Relaxed structures: R-3 In6WO12(0001) on P3121 AlAsO4(0001)

1 cell of In6WO12(0001) on 4 of AlAsO4(0001), with [2-1-10] along [11-20]; the film is strained by +4.4% and +4.4% in the plane and −3.4% along its normal. The learned potential PET-MAD placed the film on the substrate, for up to three pairs of terminations. DFT then relaxed up to 6 Å on each side of the interface, with the rest of the substrate held and the rest of the film rigid, and the same atoms of each slab alone.

The interface (20 Al, 20 As, 42 In, 164 O and 7 W atoms), relaxed in r2SCAN+rVV10:
253
Lattice="9.917 0 0 -4.9585 8.5884 0 0 0 51.84" pbc="T T F"
O 3.494 8.471 6.757
O 1.293 5.022 7.037
O -2.058 8.518 7.03
Al 4.256 1.014 7.236
O -1.445 3.901 7.154
O 5.782 4.18 7.199
O 5.675 0.034 7.47
Al -2.66 5.194 7.539
As 7.442 0.261 7.936
As 0.023 4.566 7.902
O 3.868 2.511 8.114
O -3.512 6.684 8.244
As 4.735 3.927 8.527
As -2.834 8.201 8.552
O -1.172 5.628 8.728
O 7.306 1.677 8.8
O 1.161 0.906 8.94
O 3.72 5.197 8.89
O 0.611 3.686 9.259
O 2.937 7.861 9.325
O -1.623 8.152 9.698
O 5.757 3.74 9.809
Al 1.283 2.336 10.103
Al 3.776 6.564 10.098
Al 6.499 2.178 10.231
Al -1.051 6.541 10.229
O 2.931 2.506 10.763
O 0.546 6.844 10.77
O 5.448 6.797 10.752
O 7.91 2.769 10.984
O 5.39 1.583 11.497
O 0.441 1.688 11.506
O 2.933 5.977 11.533
O -2.026 5.998 11.573
As -1.114 1.929 12.093
As 3.845 1.929 12.093
As -3.593 6.223 12.093
As 1.366 6.223 12.093
O 3.237 0.441 12.586
O 8.195 0.441 12.586
O 0.758 4.735 12.586
O 5.716 4.735 12.586
O -1.241 2.978 13.407
O 3.717 2.978 13.407
O -3.72 7.272 13.407
O 1.238 7.272 13.407
Al 2.241 0 13.96
Al 7.199 0 13.96
Al -0.239 4.294 13.96
Al 4.72 4.294 13.96
O 1.238 1.317 14.514
O 6.197 1.317 14.514
O -1.241 5.611 14.514
O 3.717 5.611 14.514
O 0.758 3.853 15.336
O 5.716 3.853 15.336
O -1.722 8.147 15.336
O 3.237 8.147 15.336
As 1.366 2.365 15.828
As 6.324 2.365 15.828
As -1.114 6.66 15.828
As 3.845 6.66 15.828
O 2.958 2.583 16.321
O 7.917 2.583 16.321
O 0.479 6.877 16.321
O 5.437 6.877 16.321
O 0.521 1.73 17.142
O 5.48 1.73 17.142
O -1.958 6.025 17.142
O 3 6.025 17.142
Al -1.12 1.94 17.696
Al 3.838 1.94 17.696
Al -3.6 6.235 17.696
Al 1.359 6.235 17.696
O 3.199 0.414 18.25
O 8.158 0.414 18.25
O 0.72 4.708 18.25
O 5.679 4.708 18.25
O -1.236 3.024 19.071
O 3.722 3.024 19.071
O -3.716 7.318 19.071
O 1.243 7.318 19.071
As 2.21 0.011 19.538
As -0.215 4.249 19.569
As 4.776 4.235 19.592
As 2.288 8.529 19.589
O 1.265 1.266 20.093
O -1.239 5.459 20.125
O 6.264 1.162 20.171
O 3.851 5.481 20.226
O 0.818 3.808 20.799
O 5.821 3.79 20.825
O -1.781 8.148 20.81
O 3.354 8.097 20.823
Al -1.069 6.683 21.351
Al 1.425 2.327 21.502
Al 6.398 2.287 21.512
Al 3.964 6.626 21.551
O 0.632 6.989 21.637
O 8.051 2.365 22.075
O 3.031 2.573 22.168
O 5.569 6.745 22.284
O 0.561 1.67 22.877
O -1.788 6.168 22.945
O 2.955 6.226 22.939
O 5.523 1.922 22.97
As 1.307 6.404 23.057
O 0.681 4.84 23.207
O 3.525 0.163 23.387
As 8.858 1.608 23.358
As 3.902 1.785 23.387
As -3.419 6.209 23.566
O 8.389 0.22 24.067
O 6.083 4.747 24.231
O 0.708 7.39 24.279
O -1.114 2.817 24.627
Al -0.253 4.334 24.55
Al -1.123 7.461 24.608
O -3.072 7.347 24.781
O 3.734 2.452 24.92
O -0.968 5.697 25.467
O 0.87 4.064 25.828
O -1.084 8.412 26.139
O 6.665 2.254 26.284
In 5.757 4.131 26.276
O 3.756 4.65 26.337
In 5.85 0.363 26.621
In 2.483 2.992 26.569
O 1.276 6.783 26.748
In 8.76 1.939 26.818
In -2.996 8.047 26.911
O 1.001 1.394 27.042
In 3.476 6.544 26.971
W 0.077 5.395 27.162
O 5.751 6.305 27.217
O 3.037 8.571 27.196
O -1.14 3.917 27.672
O 1.481 4.643 28.085
O -0.916 6.471 28.194
O 5.568 3.67 28.443
O 3.208 2.321 28.494
O 5.526 0.776 28.721
O 8.892 1.583 29.13
O 3.643 6.522 29.123
O -2.986 8.124 29.073
In 1.226 1.518 29.411
In 5.773 6.224 29.412
In 2.566 8.558 29.455
W 4.807 2.519 29.62
In -1.479 3.524 29.828
In 2.207 5.134 29.949
In -0.933 7.768 29.859
O 0.805 3.447 30.228
O -2.43 5.345 30.2
O 1.09 7.093 30.185
O 4.026 3.913 30.64
O 3.822 1.147 30.711
O 6.382 2.37 30.659
O 0.731 0.983 31.485
O 5.537 6.757 31.495
O 3.175 8.303 31.497
O -1.322 3.589 32.014
O 1.956 5.214 32.018
O -1.089 7.243 32.018
In 0.765 3.236 32.338
In -2.444 5.617 32.338
In 1.237 7.206 32.332
W 4.811 8.217 32.535
In 3.44 0.638 32.732
In 7.102 2.218 32.735
In 3.893 4.615 32.738
O 5.976 4.242 33.05
O 5.746 0.595 33.054
O 2.698 2.621 33.055
O 9.03 1.075 33.581
O 3.907 6.849 33.571
O -3.493 8.122 33.582
O 0.578 3.894 34.378
O -1.784 5.441 34.379
O 0.731 6.708 34.367
O 3.636 0.726 34.897
O 6.915 2.351 34.901
O 3.87 4.38 34.901
In 5.724 0.373 35.22
In 2.514 2.754 35.22
In 6.195 4.343 35.214
W -0.147 5.354 35.417
In 8.851 1.752 35.62
In 3.44 6.364 35.614
In -2.815 7.944 35.617
O 1.017 1.379 35.932
O 5.746 6.32 35.936
O 2.698 8.347 35.937
O -1.051 3.986 36.453
O 1.466 5.26 36.464
O -0.887 6.8 36.463
O 5.689 3.846 37.249
O 5.537 1.031 37.26
O 3.175 2.578 37.261
O 8.828 1.517 37.783
O 3.636 6.452 37.779
O -3.002 8.077 37.783
In 1.237 1.48 38.097
In 5.724 6.099 38.102
In 2.514 8.48 38.102
W 4.811 2.491 38.299
In -1.519 3.501 38.496
In 2.144 5.081 38.5
In -1.066 7.478 38.503
O 0.787 3.458 38.819
O -2.26 5.484 38.819
O 1.017 7.104 38.814
O 3.907 1.124 39.336
O 6.424 2.397 39.347
O 4.072 3.938 39.346
O 0.731 0.983 40.131
O 5.537 6.757 40.142
O 3.175 8.303 40.144
O -1.329 3.589 40.654
O 1.964 5.212 40.655
O -1.088 7.256 40.657
In 0.765 3.283 40.979
In -2.41 5.602 40.979
In 1.208 7.19 40.975
W 4.812 8.219 41.144
In 3.478 0.634 41.403
In 7.094 2.256 41.407
In 3.87 4.589 41.408
O 5.751 0.643 41.657
O 2.733 2.597 41.654
O 5.939 4.225 41.656
O 8.963 1.07 42.206
O 3.949 6.792 42.201
O -3.466 8.189 42.206
O 0.663 3.869 43.004
O -1.852 5.405 43.007
O 0.722 6.8 42.997
O 3.726 0.744 43.674
O 6.863 2.422 43.681
O 3.842 4.296 43.68
In 5.844 0.27 43.771
In 2.372 2.702 43.769
In 6.214 4.492 43.77
In -0.97 1.765 44.229
In 3.376 6.437 44.227
In -2.842 7.852 44.224
W -0.144 5.359 44.264
O 1.087 1.247 44.621
O 5.595 6.335 44.625
O 2.788 8.474 44.625
O -0.832 3.856 45.053
O 1.5 5.518 45.055
O -1.1 6.703 45.059

The strained slab of R-3 In6WO12(0001) alone (42 In, 84 O and 7 W atoms), relaxed in r2SCAN+rVV10:
133
Lattice="9.917 0 0 -4.9585 8.5884 0 0 0 33.6" pbc="T T F"
O 0.794 3.895 7.128
O 0.619 6.72 7.163
O -1.775 5.206 7.261
O 3.536 0.857 7.603
O 4.005 4.357 7.634
O 6.843 2.265 7.676
In 2.574 2.796 8.018
In 6.222 4.258 8.027
W -0.085 5.234 7.965
In 5.501 0.127 8.157
In 8.707 1.849 8.48
In 3.386 6.196 8.475
In -2.707 7.998 8.475
O 0.9 1.372 8.582
O 5.772 6.396 8.563
O 2.692 8.234 8.604
O 1.555 5.239 9.233
O -0.83 7.099 9.191
O -0.938 3.94 9.29
O 5.644 1.089 10.064
O 3.147 2.489 10.052
O 5.641 3.946 10.069
O 8.798 1.496 10.592
O 3.67 6.448 10.59
O -3.06 8.099 10.592
In 1.174 1.489 10.834
In 5.745 6.124 10.847
In 2.544 8.426 10.85
W 4.814 2.494 11.107
In -1.496 3.533 11.282
In 2.117 5.074 11.275
In -1.059 7.468 11.269
O 0.782 3.442 11.605
O -2.243 5.517 11.574
O 1.036 7.099 11.588
O 3.976 1.096 12.118
O 6.414 2.487 12.137
O 4.004 3.902 12.124
O 0.734 0.987 12.901
O 5.54 6.76 12.912
O 3.177 8.307 12.914
O -1.319 3.593 13.431
O 1.959 5.218 13.435
O -1.086 7.247 13.435
In 1.24 7.209 13.749
In 0.768 3.24 13.754
In -2.442 5.62 13.754
W 4.814 8.221 13.951
In 3.442 0.642 14.148
In 7.105 2.222 14.152
In 3.895 4.619 14.155
O 5.748 0.598 14.471
O 2.701 2.625 14.471
O 5.978 4.245 14.466
O 9.033 1.078 14.998
O 3.91 6.853 14.988
O -3.49 8.126 14.999
O 0.581 3.898 15.794
O -1.781 5.444 15.796
O 0.734 6.712 15.783
O 3.639 0.73 16.313
O 6.917 2.355 16.317
O 3.872 4.384 16.317
In 5.727 0.377 16.636
In 2.517 2.758 16.637
In 6.198 4.347 16.631
W -0.145 5.358 16.834
In 8.854 1.756 17.037
In 3.442 6.367 17.031
In -2.812 7.947 17.034
O 1.02 1.382 17.349
O 5.748 6.324 17.353
O 2.701 8.351 17.353
O -1.049 3.99 17.87
O 1.468 5.263 17.881
O -0.884 6.804 17.88
O 5.54 1.035 18.676
O 3.177 2.581 18.678
O 5.692 3.849 18.666
O 8.831 1.521 19.199
O 3.639 6.456 19.195
O -3 8.081 19.199
In 1.24 1.484 19.513
In 5.726 6.103 19.518
In 2.517 8.483 19.519
W 4.814 2.495 19.716
In -1.516 3.505 19.913
In 2.147 5.085 19.916
In -1.063 7.482 19.919
O 0.79 3.461 20.235
O -2.258 5.488 20.236
O 1.02 7.108 20.231
O 3.91 1.127 20.752
O 6.427 2.4 20.763
O 4.074 3.941 20.762
O 0.734 0.987 21.548
O 5.54 6.76 21.558
O 3.177 8.307 21.56
O -1.326 3.593 22.071
O 1.967 5.216 22.072
O -1.085 7.26 22.074
In 0.768 3.287 22.396
In -2.408 5.605 22.395
In 1.21 7.194 22.392
W 4.815 8.223 22.56
In 3.48 0.637 22.819
In 7.096 2.259 22.824
In 3.873 4.593 22.824
O 5.754 0.647 23.073
O 2.735 2.601 23.071
O 5.942 4.229 23.072
O 8.966 1.074 23.622
O 3.952 6.795 23.617
O -3.464 8.192 23.623
O 0.666 3.873 24.42
O -1.85 5.409 24.423
O 0.725 6.804 24.413
O 3.729 0.748 25.09
O 6.866 2.425 25.098
O 3.845 4.299 25.096
In 5.847 0.274 25.187
In 2.374 2.706 25.185
In 6.216 4.496 25.186
In -0.968 1.768 25.646
In 3.379 6.44 25.643
In -2.839 7.856 25.64
W -0.141 5.363 25.68
O 1.089 1.25 26.037
O 5.597 6.338 26.041
O 2.79 8.478 26.041
O -0.829 3.859 26.469
O 1.502 5.521 26.471
O -1.098 6.707 26.475
